Relaxed structures from a DFT study of O at the asymmetric 35.4° grain boundary (1 -4 1)/(-11 -4 5) (Σ27) in L12 Al3Sc

They can include metastable forms and reference structures, such as a clean host or a free molecule. Learned potentials proposed many of the starting structures, and made any amorphous part.

A form of the boundary (Al291O8Sc97), relaxed in r2SCAN:
396
Lattice="13.5538 0 0.0019 -6.1608 15.6828 -0.0167 1.2884 -4.1407 32.2878" pbc="T T T"
Sc 6.777 0 0
Al 7.996 2.61 -0.003
Sc 9.227 5.22 0.007
Al -3.08 7.841 0
Sc -1.829 10.431 -0.011
Al -0.599 13.04 -0.001
Al -0.622 1.887 0.479
Al 0.606 4.492 0.497
Al 1.844 7.103 0.503
Al 3.09 9.729 0.475
Al 4.326 12.35 0.473
Al 5.546 14.958 0.479
Al 6.767 6.392 0.944
Al 4.315 1.158 0.965
Sc 5.535 3.778 0.951
Sc 8.006 9.007 0.954
Al -4.31 11.625 0.951
Sc -3.066 14.235 0.982
Al 9.242 0.446 1.442
Al 10.469 3.043 1.44
Al -1.848 5.663 1.446
Al 1.856 13.517 1.449
Al -0.615 8.275 1.466
Al 0.627 10.891 1.462
Sc 1.839 2.3 1.919
Sc 4.307 7.553 1.926
Al 5.552 10.165 1.922
Sc 6.782 12.788 1.937
Al -5.535 15.388 1.937
Al 3.076 4.923 1.956
Al 6.779 1.618 2.432
Al 7.977 4.201 2.427
Al 9.23 6.837 2.375
Al -3.068 9.479 2.396
Al -1.817 12.057 2.423
Al -0.601 14.702 2.433
Sc 11.708 0.86 2.878
Al -0.616 3.479 2.94
Sc 0.595 6.088 2.923
Al 1.857 8.7 2.897
Sc 3.101 11.331 2.876
Al 4.328 13.942 2.914
Al 3.086 0.15 3.415
Al 4.326 2.701 3.369
Al 5.572 5.388 3.356
Al 6.753 7.983 3.362
Al 8.001 10.622 3.354
Al -4.293 13.219 3.393
Sc 10.436 4.674 3.811
Al -1.9 7.318 3.818
Sc 1.878 15.13 3.84
Al 9.222 2.044 3.872
Sc -0.596 9.874 3.892
Al 0.654 12.524 3.894
Al 1.829 3.867 4.297
Al 0.613 1.3 4.384
Al 3.064 6.552 4.379
Al 4.328 9.115 4.37
Al 5.511 11.76 4.352
Al 6.785 14.389 4.356
Sc 9.222 8.462 4.72
Al 7.954 5.847 4.773
Sc -1.817 13.662 4.817
Al 5.595 0.595 4.869
Al -3.021 11.04 4.859
Sc 6.749 3.25 4.989
Al 11.669 2.462 5.219
Al 1.908 10.336 5.185
Al 10.502 -0.107 5.342
Al 0.786 7.729 5.323
Al 3.09 12.979 5.32
Al 4.217 4.381 5.424
Al -0.845 5.415 5.425
Al 6.748 9.57 5.699
Sc 7.999 12.217 5.738
Al -4.253 14.805 5.845
Sc 3.105 1.752 5.879
Sc 5.572 6.928 5.893
Al -0.527 11.525 6.235
Al 8.04 1.032 6.284
Al 9.292 3.621 6.262
Al 10.179 6.175 6.279
Al 0.691 14.164 6.355
Al 5.483 13.275 6.633
Al 0.324 2.861 6.794
O -0.102 4.607 6.838
Al 3.136 7.992 6.79
Sc 4.208 10.663 6.845
Sc 13.028 0.176 6.924
Sc 2.007 5.219 6.91
O -1.71 6.542 6.853
Sc -1.568 8.585 6.968
Al 9.313 10.144 7.055
Al 4.451 -0.609 7.237
Al 8.203 7.65 7.221
Al 7.305 5.177 7.536
Al -3.077 12.707 7.467
Al 10.637 1.76 7.581
Al 1.231 9.77 7.585
Al 4.883 3.877 7.841
Al 1.994 12.346 7.836
Sc 9.475 -0.861 7.934
Al 6.757 10.662 8.127
Al 2.312 2.554 8.409
Sc -1.037 5.612 8.542
Al 7.812 13.228 8.455
Al 1.25 7.31 8.608
O 13.611 -0.68 8.747
Sc 7.536 2.626 8.713
Al 10.029 4.119 8.817
Al -0.447 12.021 8.797
Al 6.139 7.606 8.947
Al 4.878 1.288 8.971
Sc 2.17 -0.243 9.092
Al 3.802 6.183 9.138
Al -2.555 10.458 9.061
Al 8.633 9.12 9.36
O 10.795 -1.139 9.544
Sc 4.944 12.49 9.545
Al -1.114 2.882 9.615
Al 1.344 4.64 9.708
Al 2.608 10.692 9.762
Al 7.313 -0.005 9.869
Al 9.857 1.6 10.022
Sc -0.036 9.362 10.03
Al -1.29 14.29 10.03
Sc 8.672 6.363 10.099
Al -2.443 7.887 10.051
Al 6.225 4.893 10.197
Al -3.672 12.728 10.286
Sc 12.428 0.025 10.35
Al 5.036 9.717 10.457
Sc 3.772 3.457 10.568
Al 7.465 11.358 10.582
Al 1.243 1.895 10.785
Al 2.524 8.204 10.834
Sc 1.194 13.022 11.012
Al 9.768 -1.123 11.065
Al 11.127 5.208 11.129
Al 0.006 6.737 11.075
Al 8.658 3.718 11.256
Al 6.216 2.205 11.375
Al -1.248 11.554 11.379
Al 3.724 0.723 11.56
Sc -3.687 10.091 11.642
Sc 5.001 7.068 11.696
Al 7.427 8.547 11.678
Al 1.274 -0.762 11.843
Al 2.519 5.604 11.986
Al 3.712 11.916 12.085
Al 6.201 13.372 12.057
Al 11.17 2.507 12.201
Sc 0.028 4.106 12.165
Al 1.259 10.399 12.312
Al 6.173 -0.444 12.498
Sc 8.629 1.058 12.463
Al -1.229 8.888 12.509
Al 9.881 7.376 12.612
Al 7.432 5.893 12.706
Sc -2.437 13.746 12.75
Al 4.985 4.426 12.905
Al -4.903 12.261 12.986
Al 2.497 2.891 13.086
Sc 6.18 10.721 13.092
Al -0.002 1.375 13.208
Al 3.728 9.235 13.213
Al 11.143 -0.13 13.312
Sc 1.256 7.743 13.452
Al 8.601 -1.622 13.551
Al -1.212 6.238 13.606
Sc 9.895 4.714 13.701
Al 0.022 12.591 13.717
Al 7.427 3.24 13.853
Sc 4.97 1.743 14.006
Al -2.439 11.1 13.953
Al 8.633 9.569 14.099
Al 2.494 0.253 14.184
Al 6.175 8.069 14.193
Sc 13.594 -1.268 14.406
Al 3.739 6.598 14.372
Al 4.954 12.91 14.526
Al 1.277 5.086 14.556
Al -1.192 3.578 14.684
Sc 2.494 11.417 14.688
Al 9.896 2.064 14.816
Al 0.03 9.929 14.89
Al 7.413 0.563 14.999
Sc -2.44 8.426 15.054
Al 4.968 -0.917 15.161
Al 8.652 6.907 15.159
Sc 6.197 5.416 15.315
Al -3.655 13.27 15.356
Al 3.74 3.921 15.497
Al 7.412 11.744 15.52
Sc 1.277 2.428 15.654
Al 4.942 10.244 15.663
Al 12.36 0.906 15.784
Al 2.502 8.756 15.838
Sc 9.887 -0.596 15.943
Al 0.027 7.258 16.012
Al 11.12 5.755 16.144
Al 1.262 13.596 16.125
Al 8.659 4.252 16.272
Sc -1.202 12.105 16.34
Al 6.184 2.753 16.446
Al -3.674 10.603 16.499
Al 3.744 1.266 16.62
Sc 7.408 9.081 16.629
Al 1.274 -0.235 16.763
Al 4.946 7.588 16.786
Al 12.341 -1.761 16.927
Sc 2.489 6.093 16.968
Al 0.033 4.603 17.124
Al 3.717 12.426 17.122
Sc 11.126 3.083 17.23
Al 1.273 10.947 17.284
Al 8.656 1.58 17.394
Al -1.21 9.446 17.467
Sc 6.192 0.092 17.595
Al 9.878 7.932 17.6
Al 7.409 6.424 17.727
Al 3.732 -1.4 17.758
Al 4.946 4.911 17.911
Sc -4.908 12.778 17.878
Al 2.511 3.441 18.091
Al 6.192 11.256 18.1
Al 0.053 1.94 18.184
Al 11.125 0.409 18.33
Sc 3.716 9.766 18.277
Al 1.259 8.269 18.431
Al 8.664 -1.081 18.567
Sc -1.209 6.795 18.582
Al 9.898 5.272 18.677
Al 0.084 13.131 18.732
Sc 7.43 3.766 18.831
Al -2.457 11.639 18.971
Al 4.958 2.274 19.071
Al 8.688 10.134 19.075
Sc 2.505 0.789 19.191
Al 6.189 8.618 19.197
Al 13.589 -0.752 19.298
Al 3.701 7.083 19.379
Sc 11.123 -2.237 19.533
Al 1.253 5.616 19.577
Al -1.196 4.133 19.671
Al 9.915 2.622 19.774
Sc 0.057 10.451 19.82
Al 2.513 11.953 19.786
Al 7.427 1.11 19.972
Sc 8.657 7.403 20.118
Al -2.484 9.002 20.082
Al 2.485 -1.862 20.227
Al 4.974 -0.406 20.198
Al 6.167 5.905 20.297
Al 7.412 12.271 20.441
Sc 12.373 1.419 20.642
Al 1.259 2.962 20.605
Sc 3.685 4.442 20.588
Al 4.962 10.787 20.724
Al 9.934 -0.045 20.904
Al 2.47 9.304 20.908
Al 0.028 7.792 21.027
Al 8.68 4.772 21.208
Al -2.441 6.302 21.155
Al -1.082 12.633 21.219
Sc 7.491 -1.513 21.271
Al 6.162 3.305 21.449
Al 7.442 9.614 21.498
Al 1.221 0.151 21.701
Sc 4.914 8.052 21.715
Al 3.65 1.793 21.827
Sc -3.742 11.484 21.933
Al 12.357 -1.219 21.997
Al 2.461 6.617 22.087
Al 11.129 3.622 22.233
Sc 0.013 5.147 22.184
Al 9.976 -2.781 22.254
Sc 8.722 2.147 22.254
Al -1.172 9.909 22.262
Al 1.373 11.514 22.414
Al 6.078 0.817 22.521
Al 7.342 6.869 22.576
Sc 3.742 -0.981 22.739
Al 9.8 8.627 22.668
O -2.109 12.648 22.739
Al 0.052 2.39 22.924
Al 4.883 5.327 23.146
Al 11.241 1.052 23.223
Sc 6.516 11.752 23.191
Al 2.547 3.903 23.337
Al 3.807 10.221 23.312
Al 9.132 -0.512 23.486
Al -1.344 7.391 23.466
O -4.925 12.189 23.536
Sc 1.15 8.884 23.571
Al 7.435 4.2 23.675
Sc 9.722 5.897 23.741
Al 0.874 -1.719 23.829
Al 6.374 8.955 23.874
Al 1.928 0.848 24.157
Sc -0.789 12.371 24.349
Al 6.691 -0.837 24.447
Al 3.803 7.632 24.443
Al 7.455 1.74 24.699
Al 1.381 6.333 24.748
Al -1.951 9.75 24.702
Al 11.763 -1.198 24.816
Al 4.235 12.118 25.046
Al 0.483 3.859 25.063
Al -0.627 1.365 25.229
Sc 10.254 2.924 25.315
Sc 4.478 0.846 25.438
O 10.396 4.967 25.43
Sc 6.678 6.29 25.373
O 8.788 6.902 25.446
Sc -4.342 11.333 25.36
Al 5.55 3.517 25.493
Al 8.362 8.648 25.49
Al 3.202 -1.765 25.65
Al 7.995 -2.655 25.928
Al 9.213 -0.015 26.049
Al -1.494 5.334 26.004
Al -0.607 7.888 26.021
Al 0.646 10.477 25.999
Al 12.939 -3.295 26.438
Sc 3.113 4.582 26.39
Sc 5.581 9.757 26.404
Sc 0.687 -0.707 26.546
Al 1.938 1.94 26.585
Al 9.53 6.095 26.858
Al 4.469 7.128 26.86
Al -1.816 11.616 26.941
Al 5.596 -1.47 26.964
Al 7.9 3.78 26.961
Al 6.778 1.174 27.098
Al -2.984 9.047 27.064
Sc 1.937 8.259 27.294
Al 11.706 0.469 27.425
Al 3.091 10.914 27.415
Sc 10.503 -2.153 27.466
Al 0.732 5.662 27.511
Sc -0.537 3.047 27.564
Al 1.901 -2.879 27.928
Al 3.175 -0.251 27.932
Al 4.357 2.394 27.913
Al 5.622 4.958 27.905
Al 8.073 10.209 27.9
Al 6.857 7.643 27.987
Sc 6.808 -3.621 28.443
Al 8.032 -1.014 28.39
Sc 9.282 1.635 28.391
Al -0.536 9.465 28.412
Al 10.586 4.191 28.466
Sc -1.751 6.836 28.472
Al 12.978 -1.71 28.891
Al 0.685 0.887 28.929
Al 1.933 3.527 28.921
Al 3.113 6.122 28.928
Al 4.36 8.808 28.914
Al 5.6 11.359 28.868
Al 9.302 8.03 29.343
Al 4.358 -2.433 29.369
Sc 5.585 0.179 29.407
Al 6.829 2.809 29.386
Sc 8.091 5.421 29.36
Sc -3.023 10.65 29.405
Al 9.287 -3.192 29.851
Al 10.503 -0.548 29.86
Al 11.754 2.03 29.887
Al -0.544 4.672 29.909
Al 0.709 7.308 29.856
Al 1.907 9.891 29.851
Al 14.221 -3.879 30.346
Sc 1.904 -1.278 30.347
Al 5.61 6.587 30.327
Al 3.134 1.344 30.361
Sc 4.379 3.957 30.358
Sc 6.847 9.209 30.365
Al 6.83 -2.007 30.834
Al 8.059 0.619 30.822
Al 9.301 3.235 30.818
Al 10.534 5.847 30.837
Al -1.783 8.467 30.843
Al -0.556 11.063 30.842
Sc 11.752 -2.726 31.301
Al 12.996 -0.115 31.332
Sc 0.68 2.502 31.33
Al 1.919 5.117 31.34
Sc 3.151 7.731 31.332
Al 4.371 10.352 31.318
Al 3.14 -3.448 31.804
Al 4.36 -0.841 31.81
Al 5.596 1.78 31.809
Al 6.842 4.407 31.78
Al 8.08 7.018 31.786
Al 9.307 9.623 31.804

A form of the boundary (Al291O8Sc97), relaxed in r2SCAN:
396
Lattice="13.5538 0 0.0026 -6.1608 15.6828 0.0028 1.1199 -3.973 32.2368" pbc="T T T"
Sc 6.777 0 0
Sc 9.228 5.226 0.004
Al -3.08 7.841 0
Al -0.598 13.078 0.007
Al -0.617 1.876 0.47
Al 0.614 4.486 0.474
Al 1.853 7.098 0.479
Al 3.085 9.728 0.477
Al 4.32 12.351 0.478
Al 5.544 14.961 0.482
Sc 5.54 3.775 0.95
Al 6.772 6.393 0.946
Al 4.316 1.154 0.96
Sc 8.01 9.003 0.962
Al -4.31 11.621 0.957
Sc -3.068 14.233 0.979
Al 9.237 0.449 1.444
Al 10.465 3.052 1.439
Al -1.849 5.675 1.444
Al -0.612 8.268 1.464
Al 0.624 10.889 1.453
Al 1.851 13.519 1.452
Sc 1.841 2.304 1.924
Sc 4.303 7.549 1.93
Al 5.547 10.167 1.929
Sc 6.777 12.794 1.941
Al -5.538 15.395 1.945
Al 3.083 4.913 1.955
Al 6.775 1.618 2.433
Al 7.983 4.21 2.434
Al 9.246 6.835 2.393
Al -3.058 9.464 2.409
Al -1.826 12.054 2.431
Al -0.608 14.702 2.438
Sc 11.697 0.871 2.881
Al -0.624 3.476 2.882
Sc 0.622 6.074 2.86
Al 1.848 8.69 2.881
Sc 3.09 11.333 2.879
Al 4.314 13.95 2.912
Al 5.584 5.393 3.345
Al 3.084 0.146 3.411
Al 4.332 2.681 3.355
Al 6.755 7.984 3.366
Al 7.997 10.627 3.354
Al -4.296 13.222 3.385
Sc 10.463 4.68 3.827
Al 9.216 2.064 3.878
Al -1.819 7.267 3.949
Sc -0.59 9.853 3.879
Al 0.644 12.521 3.881
Sc 1.865 15.134 3.854
Al 1.769 3.861 4.331
Al 5.488 11.777 4.349
Al 6.761 14.41 4.348
Al 0.601 1.306 4.385
Al 3.048 6.57 4.363
Al 4.324 9.121 4.359
Sc 9.22 8.474 4.723
Al 7.98 5.855 4.813
Sc -1.829 13.658 4.836
Al 5.581 0.589 4.875
Al -3.024 11.041 4.873
Sc 6.721 3.259 4.982
Al 11.699 2.497 5.243
Al 1.891 10.296 5.155
Al 10.485 -0.091 5.344
Al -0.593 5.054 5.289
Al 3.06 12.983 5.328
Al 4.185 4.383 5.383
Al 0.713 7.605 5.386
Al 6.721 9.583 5.711
Sc 7.954 12.255 5.709
Al -4.283 14.827 5.835
Sc 3.1 1.741 5.86
Sc 5.551 6.924 5.864
Al 9.253 3.669 6.248
Al 10.306 6.233 6.227
Al -0.465 11.508 6.234
Al 8.011 1.069 6.283
Al 0.664 14.173 6.381
Al 5.448 13.31 6.629
Sc 2.029 5.253 6.849
Al 3.145 7.994 6.783
Sc 4.168 10.687 6.828
Sc 13.005 0.244 6.894
Al 0.189 3.06 6.877
Sc -1.581 8.77 6.881
Al 9.183 10.187 7.033
Al 8.166 7.656 7.216
Al 4.418 -0.625 7.279
O -2.085 6.925 7.366
Al -3.205 12.739 7.42
Al 7.275 5.213 7.534
Al 10.565 1.798 7.555
Al 1.35 9.797 7.59
Al 4.839 3.937 7.811
Sc 9.425 -0.813 7.924
Al 1.957 12.392 7.891
Al 6.674 10.761 8.116
Al 2.286 2.603 8.338
Sc -1.105 5.612 8.421
Al 7.738 13.31 8.43
Al 1.178 7.335 8.516
O 13.541 -0.6 8.727
Sc 7.459 2.682 8.698
Al -0.59 12.337 8.716
Al 9.924 4.191 8.791
Al 4.81 1.356 8.948
Al 6.028 7.712 8.882
O -1.821 9.089 8.877
Sc 2.088 -0.147 9.073
Al 3.719 6.249 9.124
Al -2.737 10.663 9.086
Al 8.518 9.198 9.352
O 10.729 -1.054 9.537
Sc 4.879 12.575 9.542
Al -1.217 2.961 9.562
Al 1.26 4.705 9.605
Al 2.58 10.782 9.8
Al 7.249 0.077 9.862
Sc -0.073 9.519 9.948
Al 9.783 1.69 10.002
Al 4.787 -1.238 10.085
Sc 8.551 6.453 10.118
Al -2.552 7.971 10.131
Al 6.139 4.963 10.175
Sc 12.35 0.119 10.323
Al -3.795 12.877 10.32
Sc 3.681 3.551 10.522
Al 4.98 9.803 10.452
Al 7.379 11.455 10.57
Al 1.154 2.002 10.725
Al 2.463 8.289 10.778
Al 9.689 -1.035 11.049
Al -0.086 6.837 10.965
Sc 1.116 13.112 10.996
Al 11.044 5.316 11.052
Al 8.567 3.805 11.24
Al -1.352 11.671 11.33
Al 6.133 2.294 11.356
Al 3.63 0.838 11.548
Sc 4.928 7.153 11.669
Al 7.336 8.642 11.68
Sc -3.81 10.211 11.657
Al 1.186 -0.656 11.825
Al 2.436 5.704 11.926
Al 6.123 13.472 12.047
Sc -0.054 4.212 12.097
Al 3.643 12.023 12.087
Al 11.087 2.607 12.176
Al 1.173 10.509 12.297
Sc 8.549 1.156 12.444
Al 6.096 -0.343 12.494
Al -1.316 9.009 12.463
Al 9.775 7.487 12.624
Al 7.339 5.982 12.7
Sc -2.523 13.855 12.744
Al 4.897 4.52 12.878
Al 2.41 3.001 13.043
Al -4.995 12.375 12.984
Sc 6.099 10.817 13.082
Al -0.087 1.485 13.169
Al 3.645 9.33 13.178
Al 11.061 -0.026 13.292
Sc 1.17 7.843 13.396
Al 8.52 -1.519 13.537
Al -1.298 6.353 13.547
Sc 9.813 4.822 13.667
Al -0.061 12.689 13.698
Al 7.345 3.339 13.836
Al -2.514 11.203 13.938
Sc 4.884 1.847 13.987
Al 8.544 9.672 14.102
Al 2.407 0.362 14.161
Al 6.088 8.164 14.185
Al 3.653 6.696 14.338
Sc 13.51 -1.16 14.385
Al 1.191 5.197 14.506
Al 4.874 13.012 14.511
Al -1.277 3.689 14.64
Sc 2.412 11.517 14.668
Al 9.814 2.17 14.791
Al -0.05 10.028 14.865
Al 7.332 0.671 14.982
Sc -2.523 8.53 15.037
Al 4.886 -0.81 15.143
Al 8.569 7.003 15.158
Sc 6.112 5.516 15.302
Al -3.74 13.376 15.338
Al 3.656 4.029 15.468
Al 7.325 11.846 15.509
Sc 1.192 2.54 15.611
Al 4.859 10.339 15.645
Al 12.274 1.017 15.749
Al 2.419 8.856 15.803
Sc 9.803 -0.488 15.924
Al -0.057 7.363 15.976
Al 7.34 -1.982 16.119
Al -2.517 5.859 16.119
Al 8.576 4.355 16.261
Sc -1.284 12.206 16.313
Al 6.1 2.862 16.434
Al -3.755 10.701 16.488
Al 3.66 1.38 16.593
Sc 7.327 9.178 16.626
Al 1.194 -0.128 16.729
Al 4.863 7.689 16.769
Al 12.259 -1.658 16.9
Sc 2.407 6.202 16.935
Al -0.05 4.715 17.08
Al 3.633 12.528 17.094
Sc 11.042 3.188 17.2
Al 1.187 11.047 17.255
Al 8.569 1.69 17.373
Al -1.295 9.548 17.447
Sc 6.107 0.201 17.569
Al 9.796 8.029 17.597
Al 3.645 -1.294 17.726
Al 7.328 6.521 17.732
Al 4.866 5.022 17.899
Sc -4.99 12.878 17.853
Al -0.025 2.046 18.135
Al 2.431 3.554 18.052
Al 6.112 11.356 18.077
Al 11.033 0.515 18.3
Sc 3.635 9.871 18.251
Al 1.174 8.379 18.401
Al 8.58 -0.971 18.54
Sc -1.294 6.896 18.571
Al 9.817 5.365 18.69
Al -0.001 13.237 18.7
Sc 7.349 3.875 18.841
Al -2.542 11.745 18.945
Al 4.874 2.388 19.059
Al 8.606 10.233 19.069
Sc 2.42 0.901 19.156
Al 6.109 8.717 19.194
Al 13.514 -0.657 19.254
Al 3.622 7.198 19.36
Sc 11.042 -2.137 19.494
Al 1.18 5.736 19.538
Al -1.256 4.231 19.614
Al 2.423 12.062 19.744
Al 9.835 2.709 19.775
Sc -0.03 10.562 19.793
Al 7.346 1.209 19.941
Sc 8.573 7.506 20.141
Al -2.568 9.111 20.061
Al 2.396 -1.754 20.19
Al 4.876 -0.305 20.151
Al 6.083 6.014 20.311
Al 7.333 12.374 20.413
Sc 12.329 1.508 20.581
Al 1.183 3.076 20.558
Sc 3.591 4.566 20.569
Al 4.89 10.88 20.689
Al 9.871 0.047 20.908
Al 2.386 9.424 20.881
Al -0.048 7.913 20.998
Sc 7.403 -1.394 21.242
Al -2.525 6.403 21.186
Al -1.17 12.753 21.189
Al 8.605 4.881 21.272
Al 6.056 3.429 21.46
Al 7.365 9.716 21.513
Al 1.14 0.263 21.668
Sc 4.838 8.167 21.715
Al 3.539 1.915 21.785
Al 12.314 -1.159 21.918
Sc -3.831 11.599 21.915
Al 11.071 3.748 22.106
Sc -0.032 5.265 22.12
Al 2.38 6.755 22.063
Al 9.893 -2.727 22.15
Al -1.264 10.028 22.236
Sc 8.592 2.199 22.29
Al 5.939 0.936 22.437
Al 1.27 11.641 22.375
Al 7.259 7.013 22.633
Sc 3.64 -0.857 22.695
Al 9.736 8.757 22.676
O -2.21 12.772 22.7
Al 0.001 2.52 22.886
Al 4.8 5.469 23.114
Al 11.256 1.055 23.151
Sc 6.431 11.865 23.164
Al 3.709 10.362 23.29
O 10.34 2.629 23.361
Al 2.491 4.006 23.355
Al -1.405 7.527 23.446
Al 9.109 -0.619 23.521
Sc 1.06 9.037 23.539
O -5.022 12.318 23.511
Al 7.341 4.383 23.721
Al 0.781 -1.591 23.807
Sc 9.624 6.106 23.817
Al 6.233 9.115 23.899
Al 1.845 0.957 24.122
Al 6.562 -0.674 24.347
Sc -0.906 12.531 24.313
Al 3.68 7.781 24.426
Al 7.169 1.921 24.647
Al 1.244 6.505 24.703
Al -2.046 9.92 24.682
Al 11.724 -1.021 24.818
O 10.604 4.794 24.872
Al 0.353 4.062 25.022
Al 4.101 12.343 24.959
Al -0.664 1.531 25.204
Sc -4.486 11.474 25.344
Sc 4.351 1.031 25.41
Sc 10.1 2.948 25.356
Sc 6.49 6.465 25.388
Al 8.33 8.658 25.36
Al 5.374 3.724 25.455
Al 3.071 -1.592 25.608
Al 7.855 -2.455 25.856
Al 8.984 0.21 26.004
Al -1.787 5.485 26.011
Al -0.734 8.049 25.99
Al 0.508 10.649 25.955
Al 12.802 -3.109 26.403
Sc 2.968 4.794 26.373
Sc 5.419 9.978 26.378
Sc 0.565 -0.537 26.528
Al 1.798 2.135 26.526
Al 5.459 -1.265 26.91
Al 7.806 4.113 26.851
Al 9.112 6.664 26.948
Al 4.334 7.335 26.855
Al -1.966 11.809 26.894
Al -3.18 9.221 26.994
Al 6.628 1.422 27.083
Sc 1.798 8.459 27.256
Sc 10.348 -1.94 27.402
Al 11.543 0.677 27.365
Al 0.539 5.863 27.424
Al 2.938 11.129 27.363
Sc -0.701 3.244 27.515
Al 1.758 -2.692 27.889
Al 3.031 -0.058 27.889
Al 4.195 2.597 27.878
Al 5.471 5.148 27.875
Al 6.75 7.857 27.907
Al 7.918 10.412 27.853
Al 10.338 4.451 28.289
Sc 6.654 -3.416 28.384
Al 7.875 -0.803 28.357
Sc 9.109 1.865 28.359
Sc -1.944 7.038 28.411
Al -0.697 9.654 28.36
Al 5.435 11.572 28.827
Al 12.815 -1.504 28.852
Al 0.522 1.091 28.884
Al 1.764 3.734 28.871
Al 2.935 6.325 28.892
Al 4.187 9.037 28.882
Al 4.205 -2.232 29.325
Sc 5.429 0.385 29.359
Al 6.671 3.028 29.356
Sc 7.897 5.644 29.378
Al 9.143 8.242 29.356
Sc -3.178 10.847 29.356
Al 9.127 -2.984 29.799
Al 10.345 -0.336 29.806
Al 11.577 2.254 29.828
Al -0.727 4.883 29.845
Al 0.536 7.508 29.803
Al 1.744 10.101 29.804
Al 14.057 -3.677 30.293
Sc 1.742 -1.076 30.297
Al 2.972 1.551 30.308
Sc 4.216 4.169 30.307
Al 5.436 6.805 30.283
Sc 6.678 9.414 30.313
Al 6.668 -1.801 30.785
Al 7.895 0.829 30.784
Al 9.131 3.45 30.774
Al 10.368 6.043 30.793
Al -1.946 8.666 30.799
Al -0.718 11.269 30.793
Sc 11.587 -2.515 31.258
Al 12.829 0.097 31.281
Sc 0.509 2.715 31.275
Al 1.747 5.326 31.292
Sc 2.979 7.943 31.288
Al 4.203 10.564 31.278
Al 2.975 -3.243 31.756
Al 4.199 -0.633 31.76
Al 5.434 1.99 31.76
Al 6.666 4.62 31.758
Al 7.905 7.232 31.763
Al 9.136 9.842 31.768
Al 9.117 -1.36 32.231
Sc -0.709 6.492 32.234
